Relaxed structures from a DFT study of SiClI3 adsorbed on Si-terminated tetragonal WSi2(112)

They can include metastable forms and reference structures, such as a clean host or a free molecule. Learned potentials proposed many of the starting structures, and made any amorphous part.

A slab (ClI3Si61W24), relaxed in rev-vdW-DF2 with the first 48 atoms held:
89
Lattice="12.8777 0 0 -3.2607 9.6582 0 0 0 27.5" pbc="T T F"
Si 3.079 3.092 6
Si 9.518 3.092 6
Si -0.154 6.311 6
Si 6.285 6.311 6
Si 3.051 9.531 6
Si 9.49 9.531 6
Si 5.51 2.3 6.67
Si 11.949 2.3 6.67
Si 2.276 5.519 6.67
Si 8.715 5.519 6.67
Si -0.957 8.739 6.67
Si 5.482 8.739 6.67
W 1.479 1.485 7.322
W 7.918 1.485 7.322
W 4.685 4.705 7.322
W 11.124 4.705 7.322
W 1.451 7.924 7.322
W 7.89 7.924 7.322
Si 3.887 0.671 7.973
Si 10.326 0.671 7.973
Si 0.654 3.89 7.973
Si 7.093 3.89 7.973
Si 3.86 7.109 7.973
Si 10.299 7.109 7.973
Si 3.085 3.098 8.643
Si 9.524 3.098 8.643
Si -0.148 6.317 8.643
Si 6.29 6.317 8.643
Si 3.057 9.537 8.643
Si 9.496 9.537 8.643
W 5.493 2.283 9.294
W 11.932 2.283 9.294
W 2.26 5.503 9.294
W 8.699 5.503 9.294
W -0.973 8.722 9.294
W 5.465 8.722 9.294
Si 1.462 1.468 9.946
Si 7.901 1.468 9.946
Si 4.668 4.688 9.946
Si 11.107 4.688 9.946
Si 1.435 7.907 9.946
Si 7.874 7.907 9.946
Si 3.893 0.676 10.616
Si 10.332 0.676 10.616
Si 0.66 3.896 10.616
Si 7.099 3.896 10.616
Si 3.866 7.115 10.616
Si 10.304 7.115 10.616
W 3.076 3.088 11.265
W 9.514 3.09 11.27
W -0.159 6.31 11.27
W 6.285 6.308 11.271
W 3.047 9.533 11.279
W 9.489 9.529 11.27
Si 5.489 8.733 11.846
Si 5.503 2.298 11.893
Si 11.95 2.297 11.878
Si 2.277 5.508 11.858
Si 8.713 5.515 11.883
Si -0.961 8.736 11.888
Si 1.45 1.466 12.771
Si 7.886 1.482 12.758
Si 4.656 4.683 12.774
Si 11.093 4.688 12.765
Si 1.418 7.911 12.763
Si 7.864 7.905 12.774
W 3.918 0.7 13.182
W 10.357 0.7 13.179
W 0.687 3.92 13.184
W 7.126 3.918 13.179
W 3.893 7.138 13.16
W 10.327 7.139 13.182
Si 3.052 3.094 13.876
Si 9.487 3.099 13.885
Si -0.195 6.322 13.882
Si 6.247 6.312 13.891
Si 3.006 9.533 13.899
Si 9.461 9.535 13.884
Si 2.211 5.705 14.335
Si 5.399 8.911 14.324
Si 5.449 2.466 14.434
Si 11.896 2.452 14.384
Si 8.662 5.668 14.397
Si -1.005 8.893 14.417
I 4.549 4.777 17.14
I 1.589 7.66 17.277
I 5.471 8.706 17.367
Si 3.816 6.946 18.083
Cl 3.828 6.895 20.142

A slab (ClI3Si61W24), relaxed in rev-vdW-DF2 with the first 48 atoms held:
89
Lattice="12.8777 0 0 -3.2607 9.6582 0 0 0 27.5" pbc="T T F"
Si 3.079 3.092 6
Si 9.518 3.092 6
Si -0.154 6.311 6
Si 6.285 6.311 6
Si 3.051 9.531 6
Si 9.49 9.531 6
Si 5.51 2.3 6.67
Si 11.949 2.3 6.67
Si 2.276 5.519 6.67
Si 8.715 5.519 6.67
Si -0.957 8.739 6.67
Si 5.482 8.739 6.67
W 1.479 1.485 7.322
W 7.918 1.485 7.322
W 4.685 4.705 7.322
W 11.124 4.705 7.322
W 1.451 7.924 7.322
W 7.89 7.924 7.322
Si 3.887 0.671 7.973
Si 10.326 0.671 7.973
Si 0.654 3.89 7.973
Si 7.093 3.89 7.973
Si 3.86 7.109 7.973
Si 10.299 7.109 7.973
Si 3.085 3.098 8.643
Si 9.524 3.098 8.643
Si -0.148 6.317 8.643
Si 6.29 6.317 8.643
Si 3.057 9.537 8.643
Si 9.496 9.537 8.643
W 5.493 2.283 9.294
W 11.932 2.283 9.294
W 2.26 5.503 9.294
W 8.699 5.503 9.294
W -0.973 8.722 9.294
W 5.465 8.722 9.294
Si 1.462 1.468 9.946
Si 7.901 1.468 9.946
Si 4.668 4.688 9.946
Si 11.107 4.688 9.946
Si 1.435 7.907 9.946
Si 7.874 7.907 9.946
Si 3.893 0.676 10.616
Si 10.332 0.676 10.616
Si 0.66 3.896 10.616
Si 7.099 3.896 10.616
Si 3.866 7.115 10.616
Si 10.304 7.115 10.616
W 3.076 3.09 11.268
W 9.516 3.089 11.271
W -0.154 6.308 11.279
W 6.282 6.309 11.269
W 3.049 9.526 11.269
W 9.487 9.53 11.274
Si 5.506 2.301 11.879
Si 11.943 2.299 11.885
Si 2.273 5.515 11.888
Si 8.707 5.518 11.881
Si -0.966 8.743 11.863
Si 5.477 8.737 11.885
Si 1.466 1.459 12.765
Si 7.904 1.454 12.765
Si 4.671 4.675 12.764
Si 11.107 4.673 12.758
Si 1.449 7.895 12.75
Si 7.873 7.893 12.764
W 3.92 0.708 13.167
W 10.356 0.704 13.181
W 0.685 3.923 13.183
W 7.123 3.923 13.18
W 3.89 7.142 13.181
W 10.325 7.14 13.168
Si 3.09 3.05 13.885
Si 9.527 3.051 13.887
Si -0.156 6.261 13.897
Si 6.294 6.272 13.885
Si 3.057 9.493 13.886
Si 9.5 9.481 13.893
Si -0.732 8.637 14.348
Si -0.722 2.207 14.394
Si 5.699 2.219 14.384
Si 2.475 5.433 14.404
Si 8.925 5.433 14.389
Si 5.677 8.657 14.398
I 2.663 2.202 17.45
I 2.173 8.891 17.367
I -1.729 8.006 17.454
Si -0.009 9.61 18.24
Cl 0.029 9.594 20.294

A slab (ClI3Si61W24), relaxed in rev-vdW-DF2 with the first 48 atoms held:
89
Lattice="12.8777 0 0 -3.2607 9.6582 0 0 0 27.5" pbc="T T F"
Si 3.079 3.092 6
Si 9.518 3.092 6
Si -0.154 6.311 6
Si 6.285 6.311 6
Si 3.051 9.531 6
Si 9.49 9.531 6
Si 5.51 2.3 6.67
Si 11.949 2.3 6.67
Si 2.276 5.519 6.67
Si 8.715 5.519 6.67
Si -0.957 8.739 6.67
Si 5.482 8.739 6.67
W 1.479 1.485 7.322
W 7.918 1.485 7.322
W 4.685 4.705 7.322
W 11.124 4.705 7.322
W 1.451 7.924 7.322
W 7.89 7.924 7.322
Si 3.887 0.671 7.973
Si 10.326 0.671 7.973
Si 0.654 3.89 7.973
Si 7.093 3.89 7.973
Si 3.86 7.109 7.973
Si 10.299 7.109 7.973
Si 3.085 3.098 8.643
Si 9.524 3.098 8.643
Si -0.148 6.317 8.643
Si 6.29 6.317 8.643
Si 3.057 9.537 8.643
Si 9.496 9.537 8.643
W 5.493 2.283 9.294
W 11.932 2.283 9.294
W 2.26 5.503 9.294
W 8.699 5.503 9.294
W -0.973 8.722 9.294
W 5.465 8.722 9.294
Si 1.462 1.468 9.946
Si 7.901 1.468 9.946
Si 4.668 4.688 9.946
Si 11.107 4.688 9.946
Si 1.435 7.907 9.946
Si 7.874 7.907 9.946
Si 3.893 0.676 10.616
Si 10.332 0.676 10.616
Si 0.66 3.896 10.616
Si 7.099 3.896 10.616
Si 3.866 7.115 10.616
Si 10.304 7.115 10.616
W 3.076 3.093 11.272
W 9.516 3.087 11.271
W -0.157 6.307 11.27
W 6.283 6.31 11.271
W 3.053 9.527 11.281
W 9.485 9.528 11.265
Si 5.501 2.309 11.848
Si 11.945 2.296 11.892
Si 2.273 5.516 11.889
Si 8.712 5.52 11.878
Si -0.969 8.74 11.859
Si 5.479 8.734 11.883
Si 7.915 1.454 12.748
Si 1.456 1.455 12.771
Si 4.666 4.677 12.771
Si 11.111 4.67 12.763
Si 1.44 7.89 12.756
Si 7.876 7.892 12.761
W 3.915 0.705 13.161
W 10.355 0.703 13.184
W 0.684 3.922 13.177
W 7.123 3.92 13.179
W 3.89 7.139 13.184
W 10.329 7.143 13.185
Si 3.082 3.044 13.893
Si 9.529 3.046 13.889
Si -0.141 6.261 13.883
Si 6.294 6.267 13.886
Si 3.052 9.474 13.901
Si 9.492 9.493 13.877
Si 5.722 2.185 14.326
Si -0.736 8.646 14.333
Si -0.721 2.211 14.431
Si 2.469 5.428 14.412
Si 8.918 5.425 14.379
Si 5.683 8.649 14.391
I 1.519 1.405 17.115
I 1.091 8.062 17.319
I 5.462 2.276 17.365
Si 3.67 0.657 18.089
Cl 3.609 0.689 20.149

A slab (ClI3Si61W24), relaxed in rev-vdW-DF2 with the first 48 atoms held:
89
Lattice="12.8777 0 0 -3.2607 9.6582 0 0 0 27.5" pbc="T T F"
Si 3.079 3.092 6
Si 9.518 3.092 6
Si -0.154 6.311 6
Si 6.285 6.311 6
Si 3.051 9.531 6
Si 9.49 9.531 6
Si 5.51 2.3 6.67
Si 11.949 2.3 6.67
Si 2.276 5.519 6.67
Si 8.715 5.519 6.67
Si -0.957 8.739 6.67
Si 5.482 8.739 6.67
W 1.479 1.485 7.322
W 7.918 1.485 7.322
W 4.685 4.705 7.322
W 11.124 4.705 7.322
W 1.451 7.924 7.322
W 7.89 7.924 7.322
Si 3.887 0.671 7.973
Si 10.326 0.671 7.973
Si 0.654 3.89 7.973
Si 7.093 3.89 7.973
Si 3.86 7.109 7.973
Si 10.299 7.109 7.973
Si 3.085 3.098 8.643
Si 9.524 3.098 8.643
Si -0.148 6.317 8.643
Si 6.29 6.317 8.643
Si 3.057 9.537 8.643
Si 9.496 9.537 8.643
W 5.493 2.283 9.294
W 11.932 2.283 9.294
W 2.26 5.503 9.294
W 8.699 5.503 9.294
W -0.973 8.722 9.294
W 5.465 8.722 9.294
Si 1.462 1.468 9.946
Si 7.901 1.468 9.946
Si 4.668 4.688 9.946
Si 11.107 4.688 9.946
Si 1.435 7.907 9.946
Si 7.874 7.907 9.946
Si 3.893 0.676 10.616
Si 10.332 0.676 10.616
Si 0.66 3.896 10.616
Si 7.099 3.896 10.616
Si 3.866 7.115 10.616
Si 10.304 7.115 10.616
W 3.075 3.09 11.268
W 9.516 3.089 11.27
W -0.154 6.308 11.279
W 6.282 6.309 11.269
W 3.049 9.527 11.269
W 9.487 9.53 11.275
Si 5.506 2.301 11.879
Si 11.943 2.299 11.884
Si 2.273 5.515 11.888
Si 8.707 5.518 11.881
Si -0.965 8.743 11.864
Si 5.477 8.737 11.885
Si 1.466 1.459 12.765
Si 7.904 1.454 12.765
Si 4.671 4.676 12.764
Si 11.107 4.673 12.758
Si 1.449 7.896 12.75
Si 7.873 7.893 12.764
W 3.92 0.708 13.167
W 10.356 0.704 13.181
W 0.685 3.923 13.183
W 7.123 3.923 13.18
W 3.89 7.142 13.181
W 10.325 7.14 13.167
Si 3.09 3.05 13.885
Si 9.527 3.051 13.887
Si -0.156 6.261 13.897
Si 6.294 6.272 13.885
Si 3.057 9.493 13.886
Si 9.5 9.481 13.893
Si -0.733 8.637 14.349
Si -0.724 2.207 14.393
Si 5.697 2.22 14.384
Si 2.473 5.435 14.404
Si 8.926 5.433 14.389
Si 5.676 8.657 14.398
I 2.573 2.189 17.427
I 2.151 8.944 17.388
I -1.732 7.971 17.451
Si -0.053 9.617 18.239
Cl -0.032 9.616 20.294

A slab (ClI3Si61W24), relaxed in rev-vdW-DF2 with the first 48 atoms held:
89
Lattice="12.8777 0 0 -3.2607 9.6582 0 0 0 27.5" pbc="T T F"
Si 3.079 3.092 6
Si 9.518 3.092 6
Si -0.154 6.311 6
Si 6.285 6.311 6
Si 3.051 9.531 6
Si 9.49 9.531 6
Si 5.51 2.3 6.67
Si 11.949 2.3 6.67
Si 2.276 5.519 6.67
Si 8.715 5.519 6.67
Si -0.957 8.739 6.67
Si 5.482 8.739 6.67
W 1.479 1.485 7.322
W 7.918 1.485 7.322
W 4.685 4.705 7.322
W 11.124 4.705 7.322
W 1.451 7.924 7.322
W 7.89 7.924 7.322
Si 3.887 0.671 7.973
Si 10.326 0.671 7.973
Si 0.654 3.89 7.973
Si 7.093 3.89 7.973
Si 3.86 7.109 7.973
Si 10.299 7.109 7.973
Si 3.085 3.098 8.643
Si 9.524 3.098 8.643
Si -0.148 6.317 8.643
Si 6.29 6.317 8.643
Si 3.057 9.537 8.643
Si 9.496 9.537 8.643
W 5.493 2.283 9.294
W 11.932 2.283 9.294
W 2.26 5.503 9.294
W 8.699 5.503 9.294
W -0.973 8.722 9.294
W 5.465 8.722 9.294
Si 1.462 1.468 9.946
Si 7.901 1.468 9.946
Si 4.668 4.688 9.946
Si 11.107 4.688 9.946
Si 1.435 7.907 9.946
Si 7.874 7.907 9.946
Si 3.893 0.676 10.616
Si 10.332 0.676 10.616
Si 0.66 3.896 10.616
Si 7.099 3.896 10.616
Si 3.866 7.115 10.616
Si 10.304 7.115 10.616
W 3.076 3.093 11.272
W 9.516 3.087 11.271
W -0.156 6.307 11.27
W 6.283 6.31 11.271
W 3.053 9.527 11.281
W 9.485 9.528 11.265
Si 5.501 2.309 11.848
Si 11.945 2.296 11.892
Si 2.273 5.516 11.889
Si 8.712 5.52 11.878
Si -0.969 8.74 11.859
Si 5.479 8.734 11.883
Si 7.916 1.454 12.748
Si 1.457 1.454 12.771
Si 4.666 4.677 12.771
Si 11.111 4.67 12.763
Si 1.44 7.89 12.756
Si 7.876 7.892 12.761
W 3.915 0.705 13.161
W 10.355 0.703 13.184
W 0.684 3.922 13.178
W 7.123 3.92 13.179
W 3.891 7.139 13.184
W 10.329 7.143 13.185
Si 3.082 3.044 13.893
Si 9.529 3.046 13.889
Si -0.141 6.261 13.883
Si 6.294 6.267 13.886
Si 3.052 9.474 13.901
Si 9.492 9.493 13.878
Si 5.723 2.185 14.325
Si -0.736 8.645 14.333
Si -0.721 2.21 14.43
Si 2.469 5.428 14.414
Si 8.918 5.425 14.38
Si 5.683 8.649 14.391
I 1.539 1.375 17.125
I 1.13 8.048 17.303
I 5.474 2.268 17.368
Si 3.697 0.633 18.088
Cl 3.64 0.655 20.148

A slab (ClI3Si61W24), relaxed in rev-vdW-DF2 with the first 48 atoms held:
89
Lattice="12.8777 0 0 -3.2607 9.6582 0 0 0 27.5" pbc="T T F"
Si 3.079 3.092 6
Si 9.518 3.092 6
Si -0.154 6.311 6
Si 6.285 6.311 6
Si 3.051 9.531 6
Si 9.49 9.531 6
Si 5.51 2.3 6.67
Si 11.949 2.3 6.67
Si 2.276 5.519 6.67
Si 8.715 5.519 6.67
Si -0.957 8.739 6.67
Si 5.482 8.739 6.67
W 1.479 1.485 7.322
W 7.918 1.485 7.322
W 4.685 4.705 7.322
W 11.124 4.705 7.322
W 1.451 7.924 7.322
W 7.89 7.924 7.322
Si 3.887 0.671 7.973
Si 10.326 0.671 7.973
Si 0.654 3.89 7.973
Si 7.093 3.89 7.973
Si 3.86 7.109 7.973
Si 10.299 7.109 7.973
Si 3.085 3.098 8.643
Si 9.524 3.098 8.643
Si -0.148 6.317 8.643
Si 6.29 6.317 8.643
Si 3.057 9.537 8.643
Si 9.496 9.537 8.643
W 5.493 2.283 9.294
W 11.932 2.283 9.294
W 2.26 5.503 9.294
W 8.699 5.503 9.294
W -0.973 8.722 9.294
W 5.465 8.722 9.294
Si 1.462 1.468 9.946
Si 7.901 1.468 9.946
Si 4.668 4.688 9.946
Si 11.107 4.688 9.946
Si 1.435 7.907 9.946
Si 7.874 7.907 9.946
Si 3.893 0.676 10.616
Si 10.332 0.676 10.616
Si 0.66 3.896 10.616
Si 7.099 3.896 10.616
Si 3.866 7.115 10.616
Si 10.304 7.115 10.616
W 3.077 3.09 11.28
W 9.522 3.083 11.261
W -0.153 6.313 11.273
W 6.278 6.314 11.262
W 3.044 9.53 11.283
W 9.49 9.531 11.27
Si 5.514 2.287 11.851
Si 11.938 2.301 11.875
Si 2.274 5.511 11.875
Si 8.716 5.52 11.863
Si -0.96 8.741 11.859
Si 5.476 8.734 11.877
Si 1.459 1.457 12.778
Si 7.883 1.471 12.794
Si 4.674 4.692 12.761
Si 11.097 4.673 12.766
Si 1.439 7.917 12.768
Si 7.859 7.897 12.766
W 7.128 3.924 13.137
W 3.9 0.691 13.219
W 10.35 0.695 13.178
W 0.681 3.918 13.188
W 3.888 7.132 13.176
W 10.319 7.129 13.153
Si 3.058 3.083 13.887
Si 9.504 3.075 13.876
Si -0.184 6.306 13.872
Si 6.279 6.301 13.879
Si 9.483 9.488 13.874
Si 3.003 9.518 13.958
Si 12.072 2.26 14.38
Si 5.488 2.483 14.388
Si 8.774 5.537 14.357
Si 2.261 5.629 14.377
Si -0.93 8.709 14.44
Si 5.468 8.83 14.378
Cl -1.24 8.452 16.576
Si 3.857 0.674 16.795
I 5.724 2.89 16.911
I 2.462 8.528 17.092
I 2.955 1.174 19.131
